Relaxed structures from a DFT study of Al on Si's site at the C core of the basal 30° Shockley partial in SiC (P63mc)

They can include metastable forms and reference structures, such as a clean host or a free molecule. Learned potentials proposed many of the starting structures, and made any amorphous part.

The defect in the dipole's cell (AlC448Si447, charge +1), relaxed in r2SCAN:
896
Lattice="19.1785 -20.1684 -0.681 18.2296 20.1684 0.7312 0 0 12.3107" pbc="T T T"
C 20.711 -0.313 0.027
Si 11.869 0.244 0.038
Si 17.15 0.31 0.039
Si 20.814 -2.203 0.144
C 15.415 -0.332 0.095
C 17.267 -17.956 0.179
Si 20.835 -17.331 0.189
C 20.884 -15.441 0.244
C 20.898 -5.354 0.248
Si 19.103 -4.73 0.234
C 19.056 -2.835 0.165
C 24.432 -2.802 0.198
Si 15.492 -2.219 0.199
Si 26.203 -2.15 0.218
C 15.551 -15.433 0.276
Si 19.115 -14.807 0.254
C 19.139 -12.913 0.287
C 24.5 -12.926 0.312
Si 15.587 -12.284 0.322
Si 20.926 -12.29 0.289
C 15.593 -10.404 0.324
C 20.931 -10.398 0.302
Si 17.37 -9.771 0.302
Si 22.713 -9.765 0.324
C 17.364 -7.88 0.286
C 22.706 -7.862 0.32
Si 15.584 -7.26 0.301
Si 20.917 -7.246 0.287
C 15.567 -5.38 0.275
Si 13.784 -4.758 0.318
Si 24.47 -4.704 0.285
C 13.752 -2.88 0.289
C 13.804 -12.902 0.361
C 10.257 -10.391 0.429
C 26.287 -10.403 0.383
Si 12.037 -9.77 0.376
Si 28.071 -9.773 0.447
C 12.033 -7.894 0.358
Si 10.253 -7.282 0.421
Si 26.284 -7.22 0.392
C 10.248 -5.417 0.429
C 26.28 -5.302 0.362
Si 10.25 -2.321 0.357
C 28.066 -7.855 0.472
Si 8.479 -4.784 0.5
Si 29.896 -4.704 0.532
C 8.482 -2.91 0.543
C 31.671 -5.347 0.586
C 29.935 -2.796 0.583
Si 8.661 0.241 0.608
C 3.215 -2.844 0.664
Si 4.997 -2.219 0.652
Si 31.754 -2.194 0.671
C 5.06 -0.326 0.755
C 31.874 -0.295 0.811
Si 3.32 0.314 0.777
Si 35.421 0.323 0.821
Si 30.149 0.356 0.881
C 3.42 2.204 0.87
Si 7.051 2.786 0.936
Si 33.745 2.85 0.947
C 8.843 2.115 0.989
C 30.201 2.248 1.01
C 7.088 4.686 0.993
Si 5.304 5.337 0.961
Si 7.112 7.856 1.038
Si 28.486 2.985 1.14
Si 10.698 5.291 1.116
Si 32.022 5.383 1.062
C 10.69 7.212 1.12
C 28.489 4.831 1.163
Si 26.708 5.431 1.246
C 26.707 7.3 1.236
Si 12.472 7.85 1.201
Si 28.486 7.912 1.174
C 12.464 9.756 1.212
Si 24.925 10.404 1.231
C 24.928 12.28 1.227
Si 12.473 12.92 1.241
C 25.001 2.255 1.333
Si 12.519 2.775 1.339
C 12.497 4.681 1.252
C 23.183 4.755 1.331
Si 16.073 5.347 1.325
Si 21.399 5.377 1.348
C 16.053 7.246 1.281
C 21.384 7.266 1.313
Si 17.825 7.876 1.304
Si 23.15 7.902 1.289
C 17.817 9.766 1.291
C 23.149 9.778 1.269
Si 14.248 10.388 1.258
Si 19.595 10.401 1.293
C 14.252 12.293 1.277
C 19.602 12.294 1.299
Si 17.827 12.915 1.305
Si 23.158 12.912 1.272
C 17.85 14.806 1.334
C 23.172 14.792 1.302
Si 16.081 15.437 1.33
Si 21.41 15.433 1.336
C 14.341 2.186 1.419
C 19.711 2.216 1.439
Si 17.913 2.836 1.43
Si 23.218 2.872 1.386
C 17.867 4.726 1.361
C 16.127 17.336 1.386
Si 17.922 17.964 1.408
Si 25.069 0.362 1.471
C 17.996 19.86 1.484
C 18.074 -0.322 1.586
C 23.353 -0.298 1.554
Si 14.451 0.291 1.598
Si 19.811 0.322 1.551
C 19.927 -17.959 1.713
Si 18.169 -17.327 1.729
C 16.403 -2.849 1.737
C 21.735 -2.823 1.704
Si 18.153 -2.21 1.693
Si 23.498 -2.188 1.703
C 12.665 -0.356 1.701
C 18.213 -15.439 1.787
Si 16.449 -14.802 1.817
Si 21.793 -14.815 1.793
C 21.817 -12.916 1.826
Si 18.253 -12.288 1.832
Si 23.607 -12.296 1.848
C 18.26 -10.402 1.839
Si 20.039 -9.768 1.838
C 14.696 -7.883 1.849
C 20.032 -7.872 1.827
Si 18.248 -7.253 1.819
C 18.229 -5.366 1.785
C 23.583 -5.336 1.825
Si 16.442 -4.739 1.796
Si 21.78 -4.721 1.781
C 27.206 -2.719 1.825
Si 12.832 -2.236 1.812
C 16.469 -12.913 1.851
Si 12.926 -12.269 1.913
C 12.927 -10.398 1.907
C 23.609 -10.396 1.868
Si 14.704 -9.769 1.867
Si 25.393 -9.765 1.912
C 25.388 -7.849 1.92
Si 12.913 -7.265 1.886
Si 23.597 -7.236 1.863
C 12.896 -5.386 1.873
Si 27.191 -4.665 1.905
Si 9.364 -9.771 1.978
C 9.362 -7.9 1.966
Si 7.589 -7.273 2.026
Si 28.966 -7.231 2.027
C 28.975 -5.317 2.041
Si 11.115 -4.758 1.951
C 11.071 -2.841 1.965
C 7.596 -5.402 2.05
Si 5.838 -4.748 2.107
Si 32.583 -4.727 2.147
Si 7.665 -2.258 2.123
Si 29.051 -2.169 2.123
C 5.872 -2.856 2.166
C 32.63 -2.824 2.208
Si 2.347 -2.208 2.213
C 7.814 -0.367 2.208
Si 34.435 -2.203 2.252
C 2.411 -0.313 2.292
C 34.521 -0.306 2.348
Si 0.664 0.32 2.309
Si 6.022 0.287 2.281
C 29.28 -0.292 2.418
Si 32.776 0.332 2.375
Si 27.646 0.555 2.36
C 6.121 2.176 2.443
Si 4.344 2.819 2.426
C 32.848 2.22 2.48
Si 31.108 2.874 2.546
C 4.392 4.714 2.484
Si 9.781 2.723 2.615
C 9.791 4.646 2.622
C 31.126 4.754 2.607
Si 8.002 5.306 2.556
C 8.007 7.222 2.582
Si 9.793 7.845 2.649
C 27.625 2.373 2.706
Si 29.376 5.429 2.69
C 29.376 7.297 2.705
C 9.786 9.756 2.675
Si 11.569 10.389 2.74
Si 25.853 2.933 2.832
C 25.829 4.795 2.805
Si 13.392 5.324 2.792
C 13.375 7.231 2.755
C 24.043 7.283 2.825
Si 15.153 7.863 2.807
Si 20.49 7.887 2.848
Si 25.815 7.91 2.781
C 15.143 9.76 2.803
C 20.485 9.772 2.831
C 25.815 9.777 2.762
Si 16.924 10.394 2.827
Si 22.26 10.406 2.812
C 11.569 12.302 2.765
C 16.931 12.292 2.839
C 22.266 12.291 2.813
Si 15.153 12.913 2.825
Si 20.495 12.917 2.839
C 11.607 2.134 2.888
C 22.364 2.231 2.946
Si 15.235 2.82 2.947
C 15.192 4.713 2.864
C 20.53 4.737 2.899
Si 18.741 5.362 2.892
Si 24.05 5.405 2.851
C 18.722 7.256 2.85
C 15.177 14.809 2.854
C 20.514 14.803 2.869
Si 18.749 15.436 2.883
C 18.79 17.331 2.939
C 26.078 -0.244 3.043
C 17.042 2.205 2.978
Si 20.573 2.85 2.963
C 15.414 -0.337 3.132
C 20.721 -0.311 3.114
Si 17.154 0.309 3.094
Si 22.457 0.34 3.071
C 19.061 -2.834 3.246
Si 20.819 -2.201 3.224
C 17.268 -17.957 3.259
Si 20.837 -17.333 3.265
C 20.886 -15.442 3.321
Si 19.115 -14.808 3.331
C 15.566 -5.379 3.35
C 20.9 -5.353 3.327
Si 19.105 -4.729 3.313
C 13.749 -2.872 3.337
C 24.454 -2.787 3.273
Si 15.495 -2.223 3.261
Si 26.236 -2.134 3.295
Si 11.797 0.25 3.289
C 15.551 -15.434 3.355
C 13.805 -12.903 3.44
C 19.14 -12.914 3.365
C 24.498 -12.923 3.389
Si 15.587 -12.284 3.398
Si 20.926 -12.29 3.366
C 15.592 -10.404 3.399
C 20.932 -10.398 3.38
Si 17.37 -9.771 3.379
Si 22.714 -9.766 3.401
C 12.033 -7.896 3.436
C 17.363 -7.88 3.363
C 22.707 -7.862 3.398
Si 15.583 -7.26 3.378
Si 20.918 -7.246 3.365
C 26.284 -5.3 3.436
Si 13.784 -4.758 3.388
Si 24.478 -4.697 3.36
C 10.256 -10.392 3.509
C 26.287 -10.403 3.46
Si 12.037 -9.772 3.453
Si 28.071 -9.773 3.524
C 28.067 -7.855 3.548
Si 10.253 -7.284 3.49
Si 26.285 -7.22 3.467
C 10.248 -5.418 3.499
Si 8.477 -4.788 3.589
Si 29.897 -4.713 3.611
Si 10.233 -2.316 3.607
C 31.672 -5.35 3.664
C 8.474 -2.917 3.652
C 3.217 -2.843 3.735
C 29.938 -2.809 3.667
Si 5 -2.22 3.721
Si 31.756 -2.195 3.753
C 5.077 -0.326 3.796
Si 3.328 0.312 3.833
Si 8.594 0.261 3.847
C 31.877 -0.297 3.904
Si 35.423 0.322 3.904
Si 30.153 0.361 3.938
C 3.424 2.203 3.944
Si 7.038 2.801 4.021
Si 33.747 2.85 4.025
Si 5.301 5.341 4.04
C 8.811 2.139 4.083
C 30.219 2.242 4.092
C 7.081 4.696 4.072
Si 32.024 5.382 4.14
Si 7.112 7.856 4.116
C 10.22 -0.506 4.161
Si 28.507 2.951 4.205
C 28.487 4.805 4.247
Si 10.7 5.294 4.192
C 10.691 7.213 4.196
C 12.504 4.69 4.322
Si 26.711 5.423 4.322
C 26.709 7.294 4.314
Si 12.473 7.851 4.278
Si 28.486 7.911 4.254
C 12.464 9.756 4.288
C 23.149 9.777 4.346
Si 14.248 10.388 4.335
Si 24.925 10.404 4.308
C 24.928 12.281 4.304
Si 12.474 12.918 4.318
Si 23.158 12.912 4.348
C 25.006 2.271 4.406
Si 12.535 2.793 4.419
C 17.866 4.725 4.438
C 23.184 4.756 4.408
Si 16.072 5.347 4.403
Si 21.399 5.378 4.425
C 16.052 7.246 4.358
C 21.384 7.266 4.39
Si 17.825 7.876 4.382
Si 23.151 7.901 4.366
C 17.817 9.766 4.369
Si 19.595 10.401 4.371
C 14.253 12.292 4.354
C 19.602 12.294 4.377
Si 17.827 12.915 4.383
C 17.85 14.806 4.413
C 23.173 14.793 4.376
Si 16.081 15.437 4.408
Si 21.41 15.433 4.411
Si 25.116 0.397 4.524
C 14.361 2.191 4.491
C 19.71 2.216 4.516
Si 17.912 2.835 4.509
Si 23.217 2.877 4.461
C 16.127 17.335 4.466
Si 17.923 17.963 4.488
C 23.399 -0.291 4.632
Si 19.805 0.322 4.628
C 17.997 19.859 4.568
C 12.853 -0.368 4.732
C 18.059 -0.32 4.661
Si 14.541 0.294 4.659
C 19.931 -17.96 4.791
Si 18.171 -17.328 4.808
C 16.393 -2.845 4.813
C 21.747 -2.818 4.781
Si 18.147 -2.209 4.77
Si 23.515 -2.185 4.778
C 18.214 -15.44 4.865
Si 16.45 -14.802 4.895
Si 21.791 -14.812 4.871
C 16.47 -12.912 4.929
C 21.816 -12.913 4.903
Si 18.254 -12.288 4.909
Si 23.606 -12.296 4.927
C 18.259 -10.402 4.917
C 23.609 -10.396 4.946
Si 14.708 -9.775 4.944
Si 20.039 -9.768 4.916
C 14.706 -7.896 4.926
C 20.031 -7.871 4.905
Si 18.246 -7.252 4.897
Si 23.598 -7.234 4.939
C 12.929 -5.423 4.947
C 18.226 -5.364 4.862
C 23.587 -5.332 4.9
Si 16.437 -4.737 4.874
Si 21.785 -4.718 4.858
C 27.2 -2.733 4.908
Si 12.88 -2.259 4.884
Si 12.925 -12.271 4.991
C 12.927 -10.399 4.985
Si 25.393 -9.764 4.989
C 9.364 -7.891 5.045
C 25.389 -7.848 4.996
Si 12.929 -7.284 4.963
Si 11.156 -4.834 5.025
Si 27.188 -4.675 4.982
C 11.171 -3.007 5.03
Si 9.365 -9.766 5.056
Si 7.588 -7.274 5.105
Si 28.966 -7.234 5.105
C 7.59 -5.405 5.13
C 28.973 -5.321 5.119
Si 5.83 -4.753 5.186
Si 32.583 -4.728 5.226
C 5.843 -2.868 5.245
Si 7.606 -2.248 5.205
Si 29.028 -2.186 5.186
C 32.63 -2.827 5.289
Si 2.355 -2.208 5.291
Si 34.434 -2.204 5.332
C 7.616 -0.356 5.304
C 2.433 -0.313 5.368
C 29.18 -0.277 5.426
C 34.519 -0.307 5.431
Si 0.675 0.318 5.388
Si 5.931 0.304 5.372
Si 32.776 0.333 5.452
C 6.099 2.19 5.523
Si 4.335 2.831 5.506
C 32.85 2.22 5.561
Si 31.114 2.875 5.623
C 4.386 4.721 5.562
Si 8.004 5.308 5.634
Si 27.62 0.541 5.742
Si 9.805 2.736 5.686
C 9.796 4.655 5.698
C 31.127 4.752 5.686
C 8.007 7.224 5.66
Si 9.793 7.846 5.726
C 27.603 2.336 5.774
Si 29.374 5.42 5.766
C 13.375 7.236 5.832
C 29.375 7.289 5.783
C 9.786 9.757 5.752
C 25.816 9.778 5.84
Si 11.57 10.389 5.818
C 11.569 12.301 5.843
C 10.252 -0.51 5.901
C 11.642 2.155 5.944
Si 25.828 2.938 5.918
C 15.19 4.715 5.944
C 25.828 4.792 5.885
Si 13.392 5.331 5.873
Si 24.047 5.406 5.93
C 18.721 7.256 5.928
C 24.044 7.283 5.904
Si 15.152 7.865 5.885
Si 20.49 7.888 5.926
Si 25.816 7.91 5.858
C 15.144 9.761 5.881
C 20.485 9.772 5.908
Si 16.924 10.394 5.905
Si 22.26 10.406 5.889
C 16.93 12.292 5.917
C 22.267 12.293 5.891
Si 15.153 12.913 5.903
Si 20.495 12.917 5.917
C 15.176 14.808 5.932
C 20.516 14.804 5.946
C 22.366 2.232 6.021
Si 15.23 2.822 6.031
Si 20.573 2.85 6.039
C 20.53 4.737 5.976
Si 18.741 5.362 5.969
Si 18.75 15.437 5.961
C 18.794 17.332 6.017
Si 22.467 0.342 6.144
C 17.04 2.207 6.059
C 15.416 -0.329 6.233
C 20.727 -0.31 6.184
C 26.069 -0.262 6.168
Si 11.893 0.257 6.198
Si 17.151 0.311 6.187
C 17.268 -17.957 6.338
Si 20.837 -17.332 6.345
C 19.061 -2.832 6.32
Si 15.493 -2.217 6.349
Si 20.821 -2.2 6.299
C 15.552 -15.434 6.433
C 20.885 -15.442 6.399
Si 19.116 -14.807 6.409
C 19.14 -12.913 6.443
Si 20.927 -12.29 6.444
C 17.363 -7.88 6.441
Si 20.918 -7.245 6.442
C 15.566 -5.379 6.43
C 20.901 -5.352 6.403
Si 19.105 -4.728 6.389
Si 24.476 -4.702 6.439
C 13.752 -2.874 6.428
C 24.453 -2.791 6.355
Si 26.235 -2.169 6.389
C 13.806 -12.904 6.517
C 24.5 -12.925 6.467
Si 15.588 -12.284 6.477
C 15.592 -10.404 6.48
C 20.932 -10.398 6.457
C 26.287 -10.401 6.537
Si 12.036 -9.77 6.532
Si 17.37 -9.77 6.457
Si 22.714 -9.765 6.478
C 12.033 -7.894 6.514
C 22.707 -7.86 6.474
Si 15.583 -7.259 6.456
Si 26.284 -7.223 6.546
C 26.282 -5.304 6.515
Si 13.784 -4.754 6.468
Si 10.256 -2.309 6.505
C 10.256 -10.393 6.585
Si 28.071 -9.773 6.602
C 28.067 -7.855 6.627
Si 10.254 -7.279 6.578
C 10.251 -5.411 6.584
C 31.668 -5.347 6.742
Si 8.481 -4.78 6.656
Si 29.892 -4.71 6.687
C 8.489 -2.905 6.696
C 29.926 -2.795 6.739
C 3.218 -2.843 6.819
Si 5 -2.219 6.808
Si 31.747 -2.199 6.827
Si 8.676 0.252 6.756
C 5.072 -0.326 6.907
Si 3.327 0.313 6.931
C 31.843 -0.297 6.967
Si 35.421 0.322 6.981
Si 30.128 0.377 7.021
C 3.423 2.203 7.025
C 8.846 2.122 7.143
Si 7.054 2.788 7.092
Si 33.747 2.85 7.105
C 7.087 4.689 7.148
Si 5.304 5.337 7.116
C 30.208 2.247 7.166
Si 32.024 5.382 7.218
Si 7.111 7.859 7.193
Si 28.5 2.947 7.301
C 28.477 4.795 7.321
Si 10.696 5.3 7.275
C 10.689 7.219 7.275
Si 28.486 7.91 7.33
C 12.5 4.703 7.399
Si 26.704 5.424 7.405
C 16.052 7.247 7.436
C 26.708 7.293 7.392
Si 12.472 7.852 7.356
Si 23.15 7.901 7.444
C 12.464 9.757 7.367
C 17.817 9.767 7.447
C 23.149 9.777 7.424
Si 14.248 10.389 7.413
Si 19.594 10.401 7.448
Si 24.924 10.403 7.386
C 14.251 12.294 7.432
C 24.927 12.28 7.381
Si 12.472 12.919 7.397
Si 23.158 12.912 7.427
C 24.999 2.268 7.49
Si 12.512 2.8 7.505
Si 23.208 2.878 7.542
C 17.866 4.727 7.516
C 23.182 4.757 7.486
Si 16.072 5.348 7.482
Si 21.397 5.378 7.504
C 21.383 7.267 7.468
Si 17.824 7.876 7.459
C 19.602 12.294 7.455
Si 17.827 12.915 7.461
C 17.85 14.806 7.49
C 23.173 14.792 7.457
Si 16.081 15.437 7.486
Si 21.411 15.433 7.491
C 16.127 17.334 7.545
Si 25.092 0.395 7.643
C 14.341 2.194 7.572
C 19.71 2.217 7.592
Si 17.912 2.837 7.586
Si 17.923 17.963 7.565
C 17.996 19.859 7.644
C 18.067 -0.321 7.736
C 23.383 -0.294 7.711
Si 14.45 0.293 7.74
Si 19.807 0.322 7.702
Si 18.149 -2.209 7.846
C 12.718 -0.363 7.773
C 19.928 -17.959 7.869
Si 18.17 -17.326 7.885
C 18.214 -15.439 7.942
Si 21.794 -14.815 7.948
C 18.228 -5.365 7.939
Si 21.782 -4.719 7.936
C 16.399 -2.847 7.89
C 21.742 -2.819 7.859
Si 23.508 -2.188 7.86
Si 16.451 -14.801 7.972
C 16.47 -12.912 8.006
C 21.817 -12.915 7.981
Si 18.254 -12.288 7.987
Si 23.606 -12.296 8.004
C 18.26 -10.401 7.994
C 23.609 -10.396 8.023
Si 14.702 -9.768 8.022
Si 20.039 -9.768 7.993
C 14.694 -7.881 8.004
C 20.032 -7.871 7.981
Si 12.912 -7.26 8.041
Si 18.247 -7.252 7.974
Si 23.597 -7.235 8.017
C 12.895 -5.379 8.025
C 23.585 -5.334 7.978
Si 16.44 -4.737 7.951
C 27.192 -2.741 7.993
Si 12.835 -2.211 7.957
Si 12.924 -12.271 8.067
C 12.926 -10.4 8.062
Si 9.364 -9.769 8.132
Si 25.393 -9.765 8.068
C 9.362 -7.899 8.12
C 25.388 -7.849 8.075
Si 11.115 -4.742 8.108
Si 27.185 -4.681 8.065
C 11.069 -2.818 8.122
Si 7.589 -7.273 8.18
Si 28.966 -7.233 8.184
C 7.597 -5.403 8.203
C 28.973 -5.318 8.198
Si 5.84 -4.747 8.262
Si 32.581 -4.725 8.304
C 5.875 -2.855 8.32
Si 7.671 -2.258 8.281
Si 29.017 -2.187 8.27
C 32.623 -2.822 8.365
Si 2.349 -2.208 8.368
Si 34.43 -2.203 8.408
C 7.832 -0.367 8.361
C 2.415 -0.313 8.445
Si 6.033 0.287 8.437
C 29.15 -0.272 8.503
C 34.505 -0.305 8.503
Si 0.667 0.32 8.464
Si 32.756 0.336 8.53
C 6.124 2.176 8.598
C 32.842 2.221 8.637
Si 4.347 2.819 8.582
C 4.392 4.714 8.639
Si 31.106 2.876 8.71
Si 7.998 5.316 8.712
C 8.003 7.23 8.737
Si 9.791 2.742 8.774
C 9.777 4.667 8.776
C 31.123 4.752 8.762
Si 29.371 5.419 8.846
Si 9.791 7.847 8.805
C 9.786 9.758 8.831
Si 27.603 0.542 8.911
C 27.592 2.337 8.865
Si 13.39 5.329 8.949
C 13.375 7.236 8.911
C 29.373 7.289 8.856
Si 25.814 7.91 8.937
C 25.815 9.777 8.917
Si 11.569 10.389 8.896
C 11.569 12.302 8.921
C 11.588 2.223 9.017
Si 25.819 2.937 9.008
C 15.19 4.713 9.021
C 25.824 4.793 8.965
Si 18.739 5.362 9.048
Si 24.044 5.406 9.01
C 18.72 7.256 9.006
C 24.042 7.284 8.981
Si 15.152 7.865 8.963
Si 20.489 7.888 9.004
C 15.143 9.762 8.959
C 20.485 9.772 8.986
Si 16.924 10.395 8.983
Si 22.26 10.406 8.967
C 16.93 12.293 8.995
C 22.266 12.292 8.968
Si 15.152 12.914 8.981
Si 20.495 12.917 8.994
C 15.174 14.81 9.009
C 20.515 14.803 9.024
Si 18.749 15.436 9.039
C 17.04 2.206 9.134
C 22.358 2.232 9.099
Si 15.23 2.817 9.103
Si 20.569 2.851 9.117
C 20.527 4.737 9.054
C 18.792 17.331 9.094
C 26.039 -0.267 9.239
Si 17.144 0.309 9.25
Si 22.446 0.339 9.224
C 15.406 -0.335 9.287
C 20.71 -0.312 9.258
C 17.266 -17.956 9.413
Si 20.838 -17.332 9.42
C 19.056 -2.834 9.399
C 24.445 -2.794 9.435
Si 15.487 -2.219 9.416
Si 20.814 -2.201 9.377
Al 11.769 0.252 9.433
C 15.551 -15.433 9.509
C 20.886 -15.441 9.477
Si 19.116 -14.807 9.486
C 19.14 -12.913 9.52
C 24.497 -12.922 9.545
Si 20.926 -12.29 9.522
C 20.932 -10.398 9.535
Si 17.37 -9.77 9.534
C 17.363 -7.879 9.517
Si 15.582 -7.258 9.533
Si 20.917 -7.246 9.519
C 15.565 -5.377 9.504
C 20.898 -5.353 9.48
Si 13.782 -4.75 9.541
Si 19.103 -4.729 9.467
Si 24.473 -4.703 9.519
C 13.745 -2.867 9.49
Si 26.225 -2.166 9.474
C 13.805 -12.903 9.594
Si 15.587 -12.283 9.553
C 15.592 -10.404 9.554
C 26.287 -10.401 9.616
Si 12.037 -9.77 9.608
Si 22.714 -9.766 9.556
C 12.033 -7.893 9.591
C 22.706 -7.862 9.552
Si 10.254 -7.28 9.644
Si 26.283 -7.223 9.625
C 26.28 -5.306 9.595
C 10.256 -10.391 9.661
Si 28.071 -9.773 9.68
C 28.066 -7.855 9.705
C 10.248 -5.416 9.652
Si 8.475 -4.79 9.744
C 31.667 -5.344 9.82
Si 29.89 -4.703 9.768
C 8.467 -2.928 9.807
C 29.919 -2.786 9.82
Si 10.221 -2.297 9.786
C 3.218 -2.843 9.89
Si 5.002 -2.219 9.877
Si 31.74 -2.194 9.907
C 5.078 -0.325 9.949
C 31.828 -0.291 10.047
Si 3.329 0.313 9.987
Si 8.594 0.259 10.022
Si 35.42 0.323 10.055
Si 30.101 0.381 10.142
C 3.425 2.203 10.099
C 8.807 2.145 10.238
C 30.196 2.253 10.247
Si 7.039 2.803 10.177
Si 33.745 2.852 10.181
C 7.078 4.7 10.228
Si 5.3 5.343 10.195
Si 10.698 5.296 10.346
Si 32.023 5.383 10.296
Si 7.11 7.859 10.272
C 10.161 -0.537 10.403
Si 28.479 2.952 10.402
C 28.479 4.805 10.397
C 10.689 7.216 10.352
Si 12.472 7.85 10.435
Si 28.485 7.912 10.406
C 12.464 9.756 10.445
C 12.504 4.698 10.483
Si 26.704 5.428 10.484
C 16.051 7.246 10.515
C 21.383 7.267 10.545
C 26.707 7.297 10.469
Si 17.824 7.876 10.537
Si 23.149 7.903 10.522
C 17.817 9.767 10.524
C 23.149 9.778 10.501
Si 14.247 10.389 10.491
Si 19.594 10.401 10.526
Si 24.925 10.405 10.463
C 14.251 12.294 10.51
C 19.602 12.294 10.533
C 24.928 12.282 10.458
Si 12.471 12.921 10.474
Si 17.827 12.915 10.539
Si 23.158 12.913 10.502
C 23.173 14.793 10.53
C 14.351 2.185 10.645
C 24.988 2.261 10.568
Si 12.518 2.791 10.55
Si 23.208 2.875 10.62
C 17.864 4.725 10.594
C 23.179 4.757 10.564
Si 16.07 5.346 10.559
Si 21.396 5.379 10.581
C 17.85 14.806 10.568
Si 16.081 15.437 10.563
Si 21.411 15.433 10.566
C 16.127 17.335 10.62
Si 17.922 17.964 10.642
Si 25.068 0.375 10.723
C 19.707 2.215 10.671
Si 17.909 2.834 10.664
C 17.994 19.86 10.72
C 18.05 -0.321 10.817
C 23.351 -0.294 10.772
Si 14.52 0.282 10.825
Si 19.796 0.32 10.78
C 19.93 -17.959 10.945
C 21.734 -2.823 10.935
Si 18.141 -2.209 10.925
Si 23.496 -2.184 10.936
Si 18.17 -17.327 10.962
C 18.214 -15.439 11.019
Si 16.45 -14.801 11.05
Si 21.79 -14.811 11.027
C 18.225 -5.364 11.017
Si 16.435 -4.736 11.029
Si 21.78 -4.721 11.013
C 16.387 -2.844 10.97
C 12.873 -0.412 10.967
C 16.469 -12.911 11.084
C 21.815 -12.913 11.059
Si 12.925 -12.268 11.144
Si 18.253 -12.288 11.064
Si 23.606 -12.296 11.083
C 12.928 -10.397 11.139
C 18.259 -10.401 11.072
C 23.609 -10.396 11.102
Si 14.708 -9.774 11.099
Si 20.039 -9.768 11.071
Si 25.393 -9.765 11.146
C 14.706 -7.895 11.081
C 20.031 -7.872 11.059
Si 12.931 -7.282 11.118
Si 18.245 -7.252 11.051
Si 23.596 -7.237 11.095
C 12.93 -5.421 11.104
C 23.582 -5.337 11.056
Si 27.186 -4.674 11.143
C 27.192 -2.738 11.068
Si 12.881 -2.257 11.053
Si 9.365 -9.766 11.21
C 9.365 -7.892 11.199
C 25.387 -7.849 11.154
Si 11.155 -4.833 11.181
C 11.17 -3.013 11.195
Si 7.588 -7.275 11.26
Si 28.966 -7.232 11.261
C 7.588 -5.409 11.285
C 28.973 -5.318 11.275
Si 5.83 -4.753 11.341
Si 32.582 -4.725 11.38
C 5.84 -2.869 11.402
C 32.627 -2.823 11.437
Si 2.355 -2.208 11.445
Si 7.603 -2.246 11.359
Si 29.015 -2.159 11.362
Si 34.432 -2.202 11.483
C 7.593 -0.354 11.472
C 2.432 -0.312 11.521
Si 0.674 0.319 11.54
Si 5.919 0.306 11.532
C 29.141 -0.256 11.627
C 34.512 -0.305 11.574
Si 32.767 0.337 11.603
C 6.095 2.193 11.679
C 32.843 2.223 11.711
Si 4.333 2.833 11.662
C 4.384 4.723 11.718
Si 9.799 2.731 11.836
Si 31.104 2.877 11.787
C 31.124 4.756 11.838
Si 8.004 5.307 11.788
C 8.007 7.223 11.815
C 27.585 2.377 11.936
C 9.796 4.652 11.854
Si 29.374 5.43 11.919
C 29.375 7.297 11.932
Si 9.793 7.845 11.882
C 9.786 9.757 11.909
C 25.819 4.801 12.041
Si 13.39 5.324 12.029
C 13.375 7.232 11.992
Si 15.152 7.864 12.041
Si 25.814 7.913 12.014
C 15.143 9.761 12.036
C 25.815 9.781 11.994
Si 11.569 10.389 11.974
Si 22.26 10.407 12.045
C 11.568 12.302 11.999
C 22.268 12.293 12.046
C 10.226 -0.526 12.094
C 11.634 2.146 12.096
Si 25.829 2.941 12.072
C 15.189 4.711 12.101
C 20.528 4.737 12.132
Si 18.74 5.362 12.125
Si 24.044 5.409 12.087
C 18.721 7.256 12.083
C 24.041 7.287 12.059
Si 20.49 7.888 12.082
C 20.485 9.772 12.064
Si 16.924 10.394 12.06
C 16.93 12.293 12.072
Si 15.152 12.914 12.058
Si 20.495 12.917 12.072
C 15.175 14.81 12.086
C 20.516 14.804 12.101
Si 18.75 15.437 12.116
C 25.947 -0.285 12.244
C 17.038 2.206 12.216
C 22.36 2.23 12.179
Si 15.226 2.815 12.179
Si 20.571 2.85 12.195
C 18.794 17.332 12.171
Si 22.447 0.337 12.297
Si 27.581 0.56 12.293
